Relaxed surfaces of Re2Ta4Mo2O23 (R32)

Miller indices refer to the conventional cell with roughly a = 5.3 Å, c = 53.2 Å. A slab's termination, or an adsorbate's site, needn't be the most stable one. Unless it was free, the lattice is the bulk crystal's, which may come from another functional.

A (0001) slab (2 Mo, 23 O, 2 Re and 4 Ta atoms), relaxed in r2SCAN+rVV10 with the first 19 atoms held:
31
Lattice="5.2516 0 0 -2.6258 4.548 0 0 0 32.995" pbc="T T F"
O -1.036 1.798 12.105
O 1.587 2.752 12.105
O -0.551 4.546 12.105
Ta 0 3.032 13.118
O 0.372 1.477 14.389
O -1.533 3.487 14.389
O 1.16 4.132 14.389
Re 0 0 15.366
O 1.468 0.489 16.497
O 4.094 1.027 16.497
O 2.315 3.032 16.497
Re 2.626 1.516 17.629
O 2.998 0.039 18.606
O 1.16 1.932 18.606
O 3.719 2.577 18.606
Ta 0 3.032 19.877
O -0.551 1.518 20.89
O 1.587 3.312 20.89
O -1.036 4.266 20.89
O 0 0 7.509
Mo 0 0 9.185
O 3.58 0.266 9.791
O 1.066 1.315 9.791
O 3.232 2.967 9.791
Ta 2.626 1.516 11.089
Ta 0 0 21.906
O 3.692 0.201 23.204
O 0.954 1.25 23.204
O 3.232 3.097 23.204
Mo 2.626 1.516 23.81
O 2.626 1.516 25.486

A (0001) slab (4 Mo, 46 O, 4 Re and 8 Ta atoms), relaxed in r2SCAN+rVV10 with the first 34 atoms held:
62
Lattice="5.2516 0 0 -2.6258 4.548 0 0 0 50.9107" pbc="T T F"
O 1.468 0.489 16.497
O 4.094 1.027 16.497
O 2.315 3.032 16.497
Re 2.626 1.516 17.629
O 2.998 0.039 18.606
O 1.16 1.932 18.606
O 3.719 2.577 18.606
Ta 0 3.032 19.877
O -0.551 1.518 20.89
O 1.587 3.312 20.89
O -1.036 4.266 20.89
Ta 0 0 21.902
O 3.713 0.247 23.213
O 0.983 1.209 23.213
O 3.181 3.092 23.213
Mo 2.626 1.516 23.851
O 0 3.032 25.366
O 2.626 1.516 25.545
Mo 0 3.032 27.059
O 0.555 1.456 27.698
O -1.643 3.339 27.698
O 1.088 4.301 27.698
Ta 0 0 29.008
O 1.59 0.282 30.021
O 4.213 1.236 30.021
O 2.075 3.03 30.021
Ta 2.626 1.516 31.034
O 1.093 1.971 32.304
O -1.465 2.616 32.304
O 0.372 4.509 32.304
Re 0 3.032 33.282
O -0.311 1.516 34.413
O 1.468 3.521 34.413
O -1.158 4.059 34.413
O 0 0 7.511
Mo 0 0 9.187
O 3.579 0.265 9.792
O 1.066 1.316 9.792
O 3.232 2.967 9.792
Ta 2.626 1.516 11.09
O 2.074 0 12.106
O -1.037 1.796 12.106
O 1.589 2.752 12.106
Ta 0 3.032 13.118
O 0.373 1.477 14.389
O -1.533 3.486 14.389
O 1.16 4.133 14.389
Re 0 0 15.367
Re 0 0 35.544
O 3.786 0.415 36.522
O 1.092 1.062 36.522
O 2.999 3.071 36.522
Ta 2.626 1.516 37.792
O 2.074 0 38.805
O -1.037 1.796 38.805
O 1.589 2.752 38.805
Ta 0 3.032 39.821
O 0.606 1.581 41.119
O -1.56 3.232 41.119
O 0.954 4.283 41.119
Mo 0 0 41.724
O 0 0 43.4
